Relaxed crystal structures

BaNiO3 (P63/mmc), relaxed in HSE06:
{"group": "P6_3/mmc", "cell": {"a": 5.646, "c": 4.774}, "sites": [["Ba", "2d", "1/3", "2/3", 0.75], ["Ni", "2a", 0, 0, 0], ["O", "6h", 0.1452, 0.2904, 0.25]]}

BaNiO3 (Pnma), relaxed in HSE06:
{"group": "Pnma", "cell": {"a": 4.807, "b": 5.659, "c": 9.767}, "sites": [["Ba", "4c", 0.7476, 0.25, 0.5837], ["Ni", "4c", 0.0605, 0.25, 0.2501], ["O", "4c", 0.3123, 0.25, 0.3948], ["O", "8d", 0.3117, 0.4664, 0.1775]]}

BaPtO3 (Pnma), relaxed in HSE06:
{"group": "Pnma", "cell": {"a": 5.548, "b": 5.751, "c": 9.704}, "sites": [["Ba", "4c", 0.7515, 0.25, 0.5845], ["Pt", "4c", 0.1315, 0.25, 0.2502], ["O", "4c", 0.3832, 0.25, 0.4013], ["O", "8d", 0.3829, 0.4709, 0.1745]]}

BaMnO3 (Pnma), relaxed in HSE06:
{"group": "Pnma", "cell": {"a": 4.866, "b": 5.737, "c": 9.888}, "sites": [["Ba", "4c", 0.7475, 0.25, 0.5839], ["Mn", "4c", 0.0681, 0.25, 0.2502], ["O", "4c", 0.3211, 0.25, 0.3964], ["O", "8d", 0.3205, 0.4686, 0.1766]]}

BaMnO3 (P63cm), relaxed in HSE06:
{"group": "P6_3cm", "cell": {"a": 9.913, "c": 4.867}, "sites": [["Ba", "6c", 0.3339, 0, 0.75], ["Mn", "2a", 0, 0, 0.0786], ["Mn", "4b", "1/3", "2/3", 0.9364], ["O", "6c", 0.1461, 0, 0.3314], ["O", "12d", 0.4796, 0.667, 0.1841]]}

BaNiO3 (P63cm), relaxed in HSE06:
{"group": "P6_3cm", "cell": {"a": 9.785, "c": 4.807}, "sites": [["Ba", "6c", 0.3338, 0, 0.75], ["Ni", "2a", 0, 0, 0.0694], ["Ni", "4b", "1/3", "2/3", 0.9463], ["O", "6c", 0.1445, 0, 0.321], ["O", "12d", 0.478, 0.6668, 0.1951]]}

BaGeO3 (P63cm), relaxed in HSE06:
{"group": "P6_3cm", "cell": {"a": 10.002, "c": 4.964}, "sites": [["Ba", "6c", 0.3342, 0, 0.75], ["Ge", "2a", 0, 0, 0.0998], ["Ge", "4b", "1/3", "2/3", 0.9142], ["O", "6c", 0.1449, 0, 0.3518], ["O", "12d", 0.4785, 0.6671, 0.1624]]}

BaPdO3 (P63cm), relaxed in HSE06:
{"group": "P6_3cm", "cell": {"a": 9.88, "c": 5.341}, "sites": [["Ba", "6c", 0.3342, 0, 0.75], ["Pd", "2a", 0, 0, 0.1211], ["Pd", "4b", "1/3", "2/3", 0.887], ["O", "6c", 0.1504, 0, 0.3735], ["O", "12d", 0.4838, 0.6671, 0.1346]]}

BaNiO3 (P63cm), relaxed in LDA:
{"group": "P6_3cm", "cell": {"a": 9.556, "c": 4.758}, "sites": [["Ba", "6c", 0.3338, 0, 0.75], ["Ni", "2a", 0, 0, 0.0682], ["Ni", "4b", "1/3", "2/3", 0.9455], ["O", "6c", 0.1481, 0, 0.319], ["O", "12d", 0.4816, 0.6668, 0.1949]]}

BaNiO3 (R-3m), relaxed in HSE06:
{"group": "R-3m", "cell": {"a": 5.624, "c": 20.789}, "sites": [["Ba", "3a", 0, 0, 0], ["Ba", "6c", 0, 0, 0.2256], ["Ni", "3b", 0, 0, 0.5], ["Ni", "6c", 0, 0, 0.3834], ["O", "9e", 0.5, 0, 0], ["O", "18h", 0.1908, 0.8092, 0.1081]]}

BaNiO3 (Pn-3), relaxed in HSE06:
{"group": "Pn-3", "origin": 2, "cell": {"a": 9.116}, "sites": [["Ba", "4b", 0, 0, 0], ["Ba", "8e", 0.4021, 0.4021, 0.4021], ["Ni", "12g", 0.401, 0.75, 0.25], ["O", "12f", 0.6102, 0.25, 0.25], ["O", "24h", 0.597, 0.261, 0.5412]]}
